Relaxed structures: Pnma Na2S5(110) on P42/mnm SnO2(100)

1 cell of Na2S5(110) on 6 of SnO2(100), with [001] along [01-1]; the film is strained by +1.4% and −3.4% in the plane and +1.0% along its normal. The learned potential PET-MAD placed the film on the substrate, for up to three pairs of terminations. DFT then relaxed up to 6 Å on each side of the interface, with the rest of the substrate held and the rest of the film rigid, and the same atoms of each slab alone.

The interface (24 Na, 96 O, 60 S and 48 Sn atoms), relaxed in r2SCAN+rVV10:
228
Lattice="3.2048 4.7519 0 -12.8193 9.5039 0 0 0 53.76" pbc="T T F"
O -0.001 1.725 6.62
O -6.41 6.477 6.62
O -3.206 6.477 6.62
O -0.001 6.477 6.62
O -9.615 11.229 6.62
O -6.41 11.229 6.62
Sn -1.603 2.321 7.654
Sn -8.013 7.073 7.654
Sn -4.808 7.073 7.654
Sn -1.603 7.073 7.654
Sn -11.218 11.825 7.654
Sn -8.013 11.825 7.654
O -3.205 3.425 8.514
O 0 3.425 8.514
O -9.614 8.177 8.514
O -6.41 8.177 8.514
O -3.205 8.177 8.514
O -9.614 12.929 8.514
O -4.809 5.725 9.171
O -1.604 5.725 9.171
O 1.601 5.725 9.171
O -11.218 10.477 9.171
O -8.013 10.477 9.171
O -4.809 10.477 9.171
Sn -0.001 0.005 10.056
Sn -6.411 4.757 10.056
Sn -3.206 4.757 10.056
Sn -0.001 4.757 10.056
Sn -9.616 9.509 10.056
Sn -6.411 9.509 10.056
O -4.809 3.822 10.964
O -1.604 3.822 10.964
O 1.601 3.822 10.964
O -11.218 8.574 10.964
O -8.013 8.574 10.964
O -4.809 8.574 10.964
O 0 1.451 11.515
O -6.41 6.203 11.515
O -3.205 6.203 11.515
O 0 6.203 11.515
O -9.614 10.955 11.515
O -6.41 10.955 11.515
Sn -1.602 2.376 12.428
Sn 1.602 2.376 12.428
Sn -8.012 7.128 12.428
Sn -4.807 7.128 12.428
Sn -1.602 7.128 12.428
Sn -8.012 11.88 12.428
O -3.205 3.299 13.352
O 0 3.3 13.352
O -9.614 8.052 13.352
O -6.41 8.052 13.352
O -3.205 8.052 13.352
O -9.614 12.803 13.352
O -4.807 5.676 13.881
O -1.602 5.676 13.881
O 1.602 5.676 13.881
O -11.217 10.427 13.881
O -8.012 10.427 13.881
O -4.807 10.427 13.881
Sn 0 0 14.804
Sn -6.41 4.752 14.804
Sn -3.205 4.752 14.804
Sn 0 4.752 14.804
Sn -9.614 9.504 14.804
Sn -6.41 9.504 14.804
O -4.807 3.828 15.728
O -1.602 3.828 15.728
O 1.602 3.828 15.728
O -11.217 8.58 15.728
O -8.012 8.58 15.728
O -4.807 8.58 15.728
O 0 1.452 16.257
O -6.41 6.204 16.257
O -3.205 6.204 16.257
O 0 6.204 16.257
O -9.614 10.956 16.257
O -6.41 10.956 16.257
Sn -1.602 2.376 17.18
Sn 1.602 2.376 17.18
Sn -8.012 7.128 17.18
Sn -4.807 7.128 17.18
Sn -1.602 7.128 17.18
Sn -8.012 11.88 17.18
O -3.205 3.299 18.104
O 0 3.3 18.104
O -9.614 8.052 18.104
O -6.41 8.052 18.104
O -3.205 8.052 18.104
O -9.614 12.803 18.104
O -4.807 5.676 18.633
O -1.602 5.676 18.633
O 1.602 5.676 18.633
O -11.217 10.427 18.633
O -8.012 10.427 18.633
O -4.807 10.427 18.633
Sn 0 0 19.556
Sn -6.41 4.752 19.556
Sn -3.205 4.752 19.556
Sn 0 4.752 19.556
Sn -9.614 9.504 19.556
Sn -6.41 9.504 19.556
O -4.812 3.801 20.45
O -1.607 3.829 20.475
O 1.607 3.841 20.472
O -11.213 8.571 20.457
O -8.01 8.591 20.499
O -4.81 8.583 20.481
O -0.005 1.465 20.994
O -6.406 6.204 21.04
O -3.244 6.182 21.026
O 0.004 6.178 21.014
O -9.621 10.955 21.006
O -6.374 10.954 21.019
Sn -1.606 2.367 21.924
Sn 1.595 2.423 21.916
Sn -1.619 7.084 21.892
Sn -7.997 11.857 21.882
Sn -7.986 7.133 21.973
Sn -4.831 7.167 21.969
O -3.239 3.299 22.789
O -0.031 3.349 22.813
O -9.625 8.063 22.828
O -3.18 8.086 22.787
O -9.56 12.829 22.811
O -6.425 8.138 22.898
O -11.236 10.472 23.302
O -4.821 5.749 23.447
O -1.632 5.768 23.465
O 1.594 5.75 23.451
O -7.982 10.563 23.463
O -4.783 10.554 23.539
Sn -9.588 9.52 24.175
Sn -3.235 4.663 24.255
Sn -3.217 9.41 24.301
Sn -9.625 14.229 24.283
Sn -0.018 4.676 24.385
Sn -6.384 9.492 24.53
O 1.662 3.678 25.052
O -4.734 8.532 25.23
O -1.703 3.946 25.29
O -4.818 4.117 25.408
O -8.141 8.869 25.397
O -11.135 9.318 25.484
Na -11.088 11.543 26.463
S -1.022 1.604 26.565
S 0.173 5.936 26.574
S -5.911 11.066 26.587
Na -1.571 7.93 27.482
Na -9.315 8.968 27.539
S -8.939 12.833 27.629
S -0.073 0.508 28.036
S -6.73 10.074 28.194
S -5.756 8.248 28.553
S -9.964 11.643 28.936
S -2.19 3.505 29.21
Na 0.583 4.26 29.397
S -5.937 4.652 29.435
S -2.041 5.399 30.012
Na -7.784 6.678 30.075
S -4.453 8.54 30.129
S -9.787 8.553 30.61
S -1.979 2.077 30.72
S 0.033 1.653 30.946
Na -4.426 5.917 31.43
Na -9.253 12.876 31.44
S -9.126 9.96 31.978
S 0.876 3.101 32.131
S -7.075 9.818 32.201
S -6.86 6.49 32.741
S -1.331 7.993 32.67
Na -1.169 4.959 32.782
S -2.994 7.133 33.527
Na -9.486 7.527 33.491
S -6.708 8.34 33.624
S -3.064 3.262 34.111
S 1.081 6.14 34.153
S -11.797 8.93 34.157
Na 0.547 2.188 34.825
Na -4.253 9.319 34.825
S 0.073 4.955 35.499
S -8.66 10.619 35.549
S -9.604 12.488 35.494
S -5 5.546 36.025
S -8.728 6.733 36.13
Na -2.232 6.361 36.165
S -4.865 7.398 36.904
Na -10.563 8.932 36.874
S -7.193 10.656 36.995
S 0.21 1.291 37.517
S -4.66 4.072 37.451
S -2.627 3.73 37.603
Na 0.758 5.6 38.211
Na -7.251 7.973 38.209
S 0.932 2.712 38.828
S -1.906 5.163 38.898
S -9.857 11.881 38.968
S -4.113 10.055 39.436
Na -3.951 7.022 39.548
S -9.642 8.553 39.507
S -5.776 9.196 40.293
Na -12.268 9.59 40.257
S -9.489 10.403 40.39
S -1.76 1.488 40.923
S -5.846 5.324 40.877
S -1.701 8.203 40.919
Na -2.236 4.237 41.579
Na -6.993 11.362 41.566
S 0.434 5.024 42.25
S -2.762 6.984 42.193
S 1.396 3.174 42.318
S -7.763 7.563 42.846
S -11.473 8.779 42.864
Na -5.013 8.453 43.059
Na -0.473 1.444 43.624
S -7.59 9.454 43.615
S -9.932 12.73 43.765
S -7.375 6.158 44.334
S -2.422 3.405 44.381
S -5.321 5.785 44.406
Na -1.95 7.637 44.728
Na -9.917 9.967 44.82
S -1.661 4.779 45.731
S -4.458 7.085 45.701
S 0.42 4.49 45.765
S 0.688 1.162 46.278
Na -1.759 2.158 46.805
S 0.954 3.014 47.137

The strained slab of Pnma Na2S5(110) alone (24 Na and 60 S atoms), relaxed in r2SCAN+rVV10:
84
Lattice="3.2048 4.7519 0 -12.8193 9.5039 0 0 0 34.56" pbc="T T F"
S 1.257 6.093 6.646
Na 1.329 3.239 6.921
S -0.396 5.253 7.548
S -0.394 1.335 8.012
S -9.015 13.733 7.98
S -9.317 7.004 8.116
Na -1.735 7.238 9.003
Na -9.557 9.635 9.03
S -10.01 12.501 9.322
S -5.919 8.648 9.443
S -6.909 10.495 9.508
S -2.307 3.418 10.025
S -5.922 4.766 10.074
Na 0.458 4.33 10.165
Na -7.777 6.893 10.714
S -2.149 5.266 10.933
S -4.42 8.688 10.882
S -1.908 1.982 11.463
S 0.144 1.702 11.562
S -9.841 8.689 11.581
Na -4.508 5.991 12.18
Na -9.283 13.028 12.184
S 0.893 3.106 12.881
S -9.096 10.14 12.855
S -7.058 9.824 12.951
S -1.314 7.998 13.42
Na -1.152 4.965 13.532
S -6.843 6.496 13.491
Na -9.469 7.533 14.241
S -2.977 7.139 14.277
S -6.691 8.346 14.373
S -3.047 3.268 14.86
S 1.098 6.146 14.902
S -11.78 8.935 14.906
Na 0.564 2.194 15.575
Na -4.236 9.325 15.575
S 0.09 4.96 16.249
S -9.587 12.494 16.244
S -8.643 10.625 16.298
S -4.983 5.551 16.774
Na -2.215 6.367 16.915
S -8.711 6.739 16.88
Na -10.546 8.938 17.624
S -4.848 7.404 17.653
S -7.176 10.662 17.745
S -4.643 4.077 18.201
S 0.227 1.297 18.267
S -2.609 3.736 18.353
Na 0.775 5.606 18.96
Na -7.234 7.979 18.959
S 0.949 2.718 19.578
S -1.889 5.169 19.647
S -9.84 11.886 19.717
S -4.096 10.061 20.186
Na -3.934 7.027 20.298
S -9.625 8.559 20.257
S -5.759 9.201 21.043
Na -12.251 9.596 21.007
S -9.472 10.409 21.14
S -5.829 5.33 21.627
S -1.743 1.494 21.673
S -1.684 8.209 21.669
Na -2.219 4.243 22.328
Na -6.976 11.368 22.315
S -2.745 6.99 22.942
S 0.451 5.029 23
S 1.413 3.18 23.067
S -7.746 7.568 23.596
S -11.456 8.785 23.614
Na -4.995 8.459 23.808
Na -0.456 1.449 24.374
S -7.572 9.46 24.364
S -9.915 12.735 24.514
S -2.405 3.41 25.131
S -7.358 6.164 25.083
S -5.304 5.791 25.156
Na -1.933 7.643 25.478
Na -9.9 9.973 25.57
S 0.437 4.496 26.514
S -1.643 4.785 26.48
S -4.44 7.091 26.451
S 0.705 1.168 27.028
Na -1.741 2.163 27.555
S 0.972 3.02 27.887
